Relaxed crystal structures

Sr12Bi12O32(SO4) (P1), no spin, relaxed in r2SCAN:
{"group": "P1", "cell": {"a": 8.827, "b": 14.099, "c": 8.6, "alpha": 90.53, "beta": 89.05, "gamma": 69.13}, "sites": [["S", "1a", 0.3299, 0.9396, 0.098], ["Sr", "1a", 0.3625, 0.8494, 0.7209], ["Sr", "1a", 0.6459, 0.215, 0.7469], ["Sr", "1a", -0.0103, 0.5264, 0.7571], ["Sr", "1a", 0.2016, 0.1814, 0.7391], ["Sr", "1a", 0.5259, 0.507, 0.7405], ["Sr", "1a", 0.8275, 0.838, 0.7397], ["Sr", "1a", 0.6491, 0.1881, 0.3033], ["Sr", "1a", 0.9891, 0.4839, 0.2644], ["Sr", "1a", 0.3576, 0.756, 0.272], ["Sr", "1a", 0.8225, 0.8104, 0.2424], ["Sr", "1a", 0.2136, 0.1753, 0.2576], ["Sr", "1a", 0.4696, 0.4801, 0.2552], ["Bi", "1a", 0.9617, 0.0195, 0.9468], ["Bi", "1a", 0.3148, 0.3492, -0.0066], ["Bi", "1a", 0.6663, 0.6553, -0.0027], ["Bi", "1a", 0.0028, -0.0104, 0.5296], ["Bi", "1a", 0.315, 0.3492, 0.5138], ["Bi", "1a", 0.6689, 0.6531, 0.5027], ["Bi", "1a", 0.5779, 0.0469, -0.0034], ["Bi", "1a", 0.8387, 0.3407, 0.0082], ["Bi", "1a", 0.1728, 0.6533, -0.0076], ["Bi", "1a", 0.5174, -0.0046, 0.5033], ["Bi", "1a", 0.8472, 0.3327, 0.4947], ["Bi", "1a", 0.1503, 0.6632, 0.5172], ["O", "1a", 0.5254, 0.8034, 0.4685], ["O", "1a", 0.9153, 0.1851, 0.41], ["O", "1a", 0.1983, 0.5041, 0.4394], ["O", "1a", 0.8596, 0.9142, 0.0133], ["O", "1a", 0.0941, 0.3148, 0.0605], ["O", "1a", 0.4241, 0.6147, 0.0651], ["O", "1a", 0.4657, 0.1619, 0.5544], ["O", "1a", 0.81, 0.4906, 0.55], ["O", "1a", 0.1014, 0.8394, 0.6223], ["O", "1a", 0.2898, 0.0363, 1.0135], ["O", "1a", 0.5301, 0.3737, 0.9375], ["O", "1a", 0.8842, 0.6817, 0.9404], ["O", "1a", 0.7669, 0.9342, 0.4602], ["O", "1a", 0.099, 0.3159, 0.4529], ["O", "1a", 0.4613, 0.6114, 0.4588], ["O", "1a", 0.5071, 0.887, 0.1138], ["O", "1a", 0.7486, 0.1376, 0.0274], ["O", "1a", 0.1796, 0.5037, 0.0618], ["O", "1a", 0.174, 0.0243, 0.6639], ["O", "1a", 0.5978, 0.3522, 0.5297], ["O", "1a", 0.889, 0.6777, 0.5628], ["O", "1a", 0.4139, 0.1966, 0.9186], ["O", "1a", 0.789, 0.4942, 0.949], ["O", "1a", 0.2717, 0.8673, 1.0114], ["O", "1a", 0.247, 0.9615, 0.2518], ["O", "1a", 0.3802, 0.3206, 0.2304], ["O", "1a", 0.743, 0.6435, 0.2642], ["O", "1a", 0.505, 0.0817, 0.2277], ["O", "1a", 0.7781, 0.3891, 0.257], ["O", "1a", 0.1113, 0.7157, 0.2753], ["O", "1a", 0.8427, 0.0353, 0.7315], ["O", "1a", 0.224, 0.3658, 0.762], ["O", "1a", 0.5955, 0.6678, 0.745], ["O", "1a", 0.5452, 0.9459, 0.738], ["O", "1a", 0.8862, 0.291, 0.7332], ["O", "1a", 0.2339, 0.5863, 0.7643]]}

Li2Sr3Bi4O12 (P1), no spin, relaxed in r2SCAN:
{"group": "P1", "cell": {"a": 6.139, "b": 5.862, "c": 8.489, "alpha": 87.63, "beta": 87.42, "gamma": 89.89}, "sites": [["Li", "1a", 0.446, 0.024, 0.082], ["Li", "1a", 0.7868, 1.122, 0.2019], ["Sr", "1a", 0.6527, 0.1131, 0.6666], ["Sr", "1a", 0.1463, 0.6505, 0.6647], ["Sr", "1a", 1.0379, 0.6256, 0.1605], ["Bi", "1a", 0.0791, 0.13, -0.0905], ["Bi", "1a", 0.6028, 0.6558, 0.4124], ["Bi", "1a", 0.1345, 0.1491, 0.4182], ["Bi", "1a", 0.5857, 0.6052, -0.0835], ["O", "1a", 0.7971, 0.3721, 0.3528], ["O", "1a", 0.6397, 0.8159, 0.1852], ["O", "1a", 0.3998, 0.9291, 0.4973], ["O", "1a", 0.2461, 0.4369, 0.9413], ["O", "1a", 0.8794, 0.8461, 0.4728], ["O", "1a", 0.7772, 0.2821, -0.0135], ["O", "1a", 0.0494, 0.2363, 0.6711], ["O", "1a", 0.3722, 0.9426, 0.8701], ["O", "1a", 0.1233, 0.042, 0.152], ["O", "1a", 0.303, 0.495, 0.3748], ["O", "1a", 0.8959, 0.8336, 0.8637], ["O", "1a", 0.5688, 0.5327, 0.6631]]}

Sr3Bi4Cu2O12 (P1), no spin, relaxed in r2SCAN:
{"group": "P1", "cell": {"a": 5.91, "b": 6.268, "c": 8.513, "alpha": 88.75, "beta": 90.8, "gamma": 90.98}, "sites": [["Cu", "1a", 0.446, 0.024, 0.082], ["Cu", "1a", 0.3578, 1.1389, 0.3463], ["Sr", "1a", 0.4035, 0.1209, 0.7399], ["Sr", "1a", -0.0655, 0.5881, 0.7641], ["Sr", "1a", 0.9083, 0.4788, 0.271], ["Bi", "1a", -0.0664, 0.0327, 0.0163], ["Bi", "1a", 0.4156, 0.5897, 0.5067], ["Bi", "1a", -0.0896, 0.0368, 0.5174], ["Bi", "1a", 0.4354, 0.5396, 0.0126], ["O", "1a", 0.6165, 0.2198, 0.4585], ["O", "1a", 0.751, 0.7022, 0.0474], ["O", "1a", 0.1985, 0.8446, 0.5889], ["O", "1a", 0.1505, 0.3408, 0.9529], ["O", "1a", 0.7571, 0.7319, 0.4758], ["O", "1a", 0.6368, 0.2614, 0.0823], ["O", "1a", 0.0965, 0.3238, 0.5664], ["O", "1a", 0.2641, 0.8377, 0.9616], ["O", "1a", 0.0563, 0.0806, 0.2865], ["O", "1a", 0.3274, 0.5539, 0.2468], ["O", "1a", 0.8137, 1.0046, 0.7583], ["O", "1a", 0.5211, 0.5067, 0.7701]]}
